Relaxed structures: R-3m Y2C(10-14) on Fm-3m YP(100)

5 cells of Y2C(10-14) on 8 of YP(100), with [3-2-1-1] along [011]; the film is strained by −0.7% and −2.9% in the plane and +1.7% along its normal. The learned potential PET-MAD placed the film on the substrate, for up to three pairs of terminations. DFT then relaxed up to 6 Å on each side of the interface, with the rest of the substrate held and the rest of the film rigid, and the same atoms of each slab alone.

The interface (25 C, 40 P and 90 Y atoms), relaxed in r2SCAN+rVV10:
155
Lattice="8.018 0 0 0 16.036 0 0 0 38.4" pbc="T T F"
P 2.005 2.008 6.803
P 6.014 2.008 6.803
P 2.005 6.017 6.803
P 6.014 6.017 6.803
P 2.005 10.026 6.803
P 6.014 10.026 6.803
P 2.005 14.035 6.803
P 6.014 14.035 6.803
Y -0.001 0.004 6.922
Y 4.008 0.004 6.922
Y -0.001 4.013 6.922
Y 4.008 4.013 6.922
Y -0.001 8.022 6.922
Y 4.008 8.022 6.922
Y -0.001 12.031 6.922
Y 4.008 12.031 6.922
Y 2.004 2.006 9.649
Y 6.013 2.006 9.649
Y 2.004 6.015 9.649
Y 6.013 6.015 9.649
Y 2.004 10.024 9.649
Y 6.013 10.024 9.649
Y 2.004 14.033 9.649
Y 6.013 14.033 9.649
P 4.006 0.002 9.676
P 8.015 0.002 9.676
P 4.006 4.011 9.676
P 8.015 4.011 9.676
P 4.006 8.02 9.676
P 8.015 8.02 9.676
P 4.006 12.029 9.676
P 8.015 12.029 9.676
Y 0 0 12.495
Y 4.009 0 12.495
P 2.005 2.005 12.495
P 6.013 2.005 12.495
Y 0 4.009 12.495
Y 4.009 4.009 12.495
P 2.005 6.013 12.495
P 6.013 6.013 12.495
Y 0 8.018 12.495
Y 4.009 8.018 12.495
P 2.005 10.023 12.495
P 6.013 10.023 12.495
Y 0 12.027 12.495
Y 4.009 12.027 12.495
P 2.005 14.031 12.495
P 6.013 14.031 12.495
Y 6.021 2.003 15.197
P 4.036 0.008 15.312
Y 2 2.001 15.3
P 4.024 3.985 15.34
P 8.001 3.998 15.335
Y 2.017 6.017 15.285
Y 6 6.014 15.314
P 0.002 8.031 15.311
Y 2.015 10.027 15.325
Y 6.012 10.024 15.302
P 4.018 12.019 15.341
Y 1.998 14.027 15.281
Y 6.038 14.029 15.318
P 8.007 0.022 15.382
P 4.015 8.023 15.366
P 8.017 12.023 15.354
Y 7.975 4.061 18.017
Y 0.08 8.038 17.966
Y 3.973 12.008 18.033
Y 4.093 15.97 17.962
Y 3.88 3.98 18.061
P 1.958 5.982 18.139
Y 4.007 7.897 18.124
Y 8.001 12.156 18.093
P 2.065 14.057 18.11
Y 0.143 0.05 18.166
P 2.025 2.004 18.224
P 6.02 5.981 18.278
P 2.008 10.027 18.445
P 6.022 14.062 18.353
P 6.029 10.01 18.551
P 6.007 2.017 19.2
Y 3.429 1.481 20.761
Y 6.491 7.713 20.833
Y 5.255 4.63 20.892
Y 1.884 14.046 20.861
Y 2.111 5.949 20.992
Y 0.363 10.608 21
C 0.948 0.249 21.058
Y 0.422 2.583 21.07
C 3.094 3.728 21.111
C 4.255 7.05 21.087
Y 5.58 12.174 21.107
Y 6.787 15.4 21.105
Y 3.731 9.334 21.222
C 7.826 12.921 21.157
C 6.192 9.895 21.542
Y 1.114 0.341 23.462
Y 2.763 3.62 23.47
Y 4.309 6.846 23.474
Y 7.606 13.172 23.539
C 0.452 2.704 23.563
C 6.828 15.545 23.634
Y 7.77 5.088 23.738
C 2.022 5.939 23.662
C 3.616 9.189 23.72
C 5.293 12.373 23.673
Y 6.142 1.876 23.783
Y 1.328 8.299 23.776
Y 5.955 10.001 23.768
Y 2.955 11.541 23.794
Y 4.55 14.698 23.769
Y 0.436 2.742 26.135
Y 2.039 5.95 26.135
Y 3.643 9.157 26.135
Y 5.247 12.364 26.135
Y 6.85 15.571 26.135
C 6.146 1.886 26.267
C 7.749 5.093 26.267
C 1.335 8.301 26.267
C 2.938 11.508 26.267
C 4.542 14.715 26.267
Y 3.831 1.035 26.396
Y 5.435 4.242 26.396
Y 7.038 7.45 26.396
Y 0.624 10.657 26.396
Y 2.228 13.864 26.396
Y 6.146 1.881 28.771
Y 7.749 5.088 28.771
Y 1.335 8.296 28.771
Y 2.938 11.503 28.771
Y 4.542 14.71 28.771
Y 1.52 0.189 28.937
C 3.834 1.036 28.885
Y 3.124 3.396 28.937
C 5.437 4.244 28.885
Y 4.728 6.604 28.937
C 7.041 7.451 28.885
Y 6.331 9.811 28.937
C 0.627 10.658 28.885
Y 7.935 13.018 28.937
C 2.23 13.865 28.885
C 1.437 0.228 31.341
Y 3.762 1.069 31.333
C 3.04 3.436 31.341
Y 5.366 4.276 31.333
C 4.644 6.643 31.341
Y 6.969 7.483 31.333
C 6.247 9.85 31.341
Y 0.555 10.691 31.333
C 7.851 13.057 31.341
Y 2.158 13.898 31.333
Y 0.864 2.518 31.628
Y 2.467 5.725 31.628
Y 4.071 8.932 31.628
Y 5.675 12.14 31.628
Y 7.278 15.347 31.628

The strained slab of R-3m Y2C(10-14) alone (25 C and 50 Y atoms), relaxed in r2SCAN+rVV10:
75
Lattice="8.018 0 0 0 16.036 0 0 0 24" pbc="T T F"
Y 3.523 1.211 6.665
Y 5.127 4.418 6.665
Y 6.731 7.626 6.665
Y 0.316 10.833 6.665
Y 1.92 14.04 6.665
C 1.328 0.305 6.932
Y 0.61 2.668 6.926
C 2.931 3.512 6.932
Y 2.214 5.876 6.926
C 4.535 6.719 6.932
Y 3.818 9.083 6.926
C 6.138 9.926 6.932
Y 5.421 12.29 6.926
C 7.742 13.133 6.932
Y 7.025 15.497 6.926
Y 1.24 0.347 9.315
Y 2.844 3.555 9.315
Y 4.447 6.762 9.315
Y 6.051 9.969 9.315
Y 7.655 13.176 9.315
C 0.526 2.708 9.364
C 2.13 5.916 9.364
C 3.734 9.123 9.364
C 5.337 12.33 9.364
C 6.941 15.537 9.364
Y 6.217 1.87 9.497
Y 7.821 5.077 9.497
Y 1.406 8.284 9.497
Y 3.01 11.492 9.497
Y 4.613 14.699 9.497
Y 0.505 2.724 11.868
Y 2.108 5.931 11.868
Y 3.712 9.138 11.868
Y 5.316 12.345 11.868
Y 6.919 15.553 11.868
C 6.215 1.868 12.001
C 7.818 5.075 12.001
C 1.404 8.282 12.001
C 3.008 11.489 12.001
C 4.611 14.697 12.001
Y 3.9 1.017 12.129
Y 5.504 4.224 12.129
Y 7.108 7.431 12.129
Y 0.693 10.638 12.129
Y 2.297 13.845 12.129
Y 6.215 1.863 14.504
Y 7.818 5.07 14.504
Y 1.404 8.277 14.504
Y 3.008 11.484 14.504
Y 4.611 14.692 14.504
C 3.903 1.018 14.619
C 5.506 4.225 14.619
C 7.11 7.432 14.619
C 0.696 10.639 14.619
C 2.299 13.847 14.619
Y 1.589 0.171 14.671
Y 3.193 3.378 14.671
Y 4.797 6.585 14.671
Y 6.4 9.792 14.671
Y 8.004 12.999 14.671
C 1.506 0.21 17.075
Y 3.831 1.05 17.067
C 3.109 3.417 17.075
Y 5.435 4.258 17.067
C 4.713 6.624 17.075
Y 7.038 7.465 17.067
C 6.316 9.832 17.075
Y 0.624 10.672 17.067
C 7.92 13.039 17.075
Y 2.227 13.879 17.067
Y 0.933 2.5 17.362
Y 2.537 5.707 17.362
Y 4.14 8.914 17.362
Y 5.744 12.121 17.362
Y 7.347 15.328 17.362
